Relaxed surfaces of Al2ReSi6W8 (I4mm)

Miller indices refer to the conventional cell with roughly a = 3.2 Å, c = 48.2 Å. A slab's termination, or an adsorbate's site, needn't be the most stable one. Unless it was free, the lattice is the bulk crystal's, which may come from another functional.

A (001) slab (Al2ReSi6W8), relaxed in RPBE with the first 9 atoms held:
17
Lattice="3.2107 0 0 0 3.2107 0 0 0 37.5364" pbc="T T F"
Al 0 0 6.188
Re 1.605 1.605 7.631
Si 0 0 8.83
Si 1.605 1.605 10.19
W 0 0 11.445
W 1.605 1.605 13.154
Si 0 0 14.403
Si 1.605 1.605 15.81
W 0 0 17.105
W 1.605 1.605 18.727
W 0 0 20.281
W 1.605 1.605 21.912
Si 0 0 23.189
Si 1.605 1.605 24.616
W 0 0 25.893
W 1.605 1.605 27.485
Al 0 0 28.867

A (001) slab (Al2ReSi6W8), relaxed in RPBE with the first 8 atoms held:
17
Lattice="3.2107 0 0 0 3.2107 0 0 0 37.5364" pbc="T T F"
Al 0 0 6.176
W 1.605 1.605 7.559
W 0 0 9.149
Si 1.605 1.605 10.432
Si 0 0 11.84
W 1.605 1.605 13.126
W 0 0 14.754
W 1.605 1.605 16.311
W 0 0 17.93
Si 1.605 1.605 19.226
Si 0 0 20.631
W 1.605 1.605 21.871
W 0 0 23.608
Si 1.605 1.605 24.834
Si 0 0 26.21
Re 1.605 1.605 27.41
Al 0 0 28.846

A (001) slab with H added as an adsorbate (Al8HRe4Si24W32), relaxed in RPBE with the first 32 atoms held:
69
Lattice="6.4213 0 0 0 6.4213 0 0 0 37.5364" pbc="T T F"
Al 0 0 6.176
Al 3.211 0 6.176
Al 0 3.211 6.176
Al 3.211 3.211 6.176
W 1.605 1.605 7.559
W 4.816 1.605 7.559
W 1.605 4.816 7.559
W 4.816 4.816 7.559
W 0 0 9.149
W 3.211 0 9.149
W 0 3.211 9.149
W 3.211 3.211 9.149
Si 1.605 1.605 10.432
Si 4.816 1.605 10.432
Si 1.605 4.816 10.432
Si 4.816 4.816 10.432
Si 0 0 11.84
Si 3.211 0 11.84
Si 0 3.211 11.84
Si 3.211 3.211 11.84
W 1.605 1.605 13.126
W 4.816 1.605 13.126
W 1.605 4.816 13.126
W 4.816 4.816 13.126
W 0 0 14.754
W 3.211 0 14.754
W 0 3.211 14.754
W 3.211 3.211 14.754
W 1.605 1.605 16.311
W 4.816 1.605 16.311
W 1.605 4.816 16.311
W 4.816 4.816 16.311
W 0 0 17.933
W 3.211 0 17.932
W 0 3.211 17.932
W 3.211 3.211 17.934
Si 1.605 1.605 19.227
Si 4.816 1.605 19.227
Si 1.605 4.816 19.227
Si 4.816 4.816 19.227
Si 0 0 20.628
Si 3.211 0 20.631
Si 0 3.211 20.631
Si 3.211 3.211 20.632
W 1.604 1.604 21.876
W 4.817 1.604 21.876
W 1.604 4.817 21.876
W 4.817 4.817 21.876
W 0 0 23.603
W 3.211 0 23.602
W 0 3.211 23.602
W 3.211 3.211 23.607
Si 1.601 1.601 24.841
Si 4.82 1.601 24.841
Si 1.601 4.82 24.841
Si 4.82 4.82 24.841
Si 0 0 26.245
Si 3.211 0 26.204
Si 0 3.211 26.204
Si 3.211 3.211 26.21
Re 1.599 1.599 27.404
Re 4.822 1.599 27.404
Re 1.599 4.822 27.404
Re 4.822 4.822 27.404
Al 3.211 0 28.818
Al 0 3.211 28.818
Al 3.211 3.211 28.822
Al 0 0 29.08
H 0 0 30.687

A (001) slab with H added as an adsorbate (Al8HRe4Si24W32), relaxed in RPBE with the first 36 atoms held:
69
Lattice="6.4213 0 0 0 6.4213 0 0 0 37.5364" pbc="T T F"
Al 0 0 6.188
Al 3.211 0 6.188
Al 0 3.211 6.188
Al 3.211 3.211 6.188
Re 1.605 1.605 7.631
Re 4.816 1.605 7.631
Re 1.605 4.816 7.631
Re 4.816 4.816 7.631
Si 0 0 8.83
Si 3.211 0 8.83
Si 0 3.211 8.83
Si 3.211 3.211 8.83
Si 1.605 1.605 10.19
Si 4.816 1.605 10.19
Si 1.605 4.816 10.19
Si 4.816 4.816 10.19
W 0 0 11.445
W 3.211 0 11.445
W 0 3.211 11.445
W 3.211 3.211 11.445
W 1.605 1.605 13.154
W 4.816 1.605 13.154
W 1.605 4.816 13.154
W 4.816 4.816 13.154
Si 0 0 14.403
Si 3.211 0 14.403
Si 0 3.211 14.403
Si 3.211 3.211 14.403
Si 1.605 1.605 15.81
Si 4.816 1.605 15.81
Si 1.605 4.816 15.81
Si 4.816 4.816 15.81
W 0 0 17.105
W 3.211 0 17.105
W 0 3.211 17.105
W 3.211 3.211 17.105
W 1.605 1.605 18.726
W 4.816 1.605 18.727
W 1.605 4.816 18.727
W 4.816 4.816 18.728
W 0 0 20.28
W 3.211 0 20.28
W 0 3.211 20.28
W 3.211 3.211 20.28
W 1.605 1.605 21.913
W 4.816 1.605 21.914
W 1.605 4.816 21.914
W 4.816 4.816 21.915
Si 0.002 0.002 23.188
Si 3.209 0.002 23.188
Si 0.002 3.209 23.188
Si 3.209 3.209 23.188
Si 1.605 1.605 24.608
Si 4.816 1.605 24.61
Si 1.605 4.816 24.61
Si 4.816 4.816 24.6
W 0.006 0.006 25.888
W 3.205 0.006 25.888
W 0.006 3.205 25.888
W 3.205 3.205 25.888
W 4.816 4.816 27.403
W 4.816 1.605 27.486
W 1.605 4.816 27.486
W 1.605 1.605 27.594
Al 3.261 3.261 28.851
Al 6.371 3.261 28.851
Al 3.261 6.371 28.851
Al 6.371 6.371 28.851
H 1.605 1.605 29.359
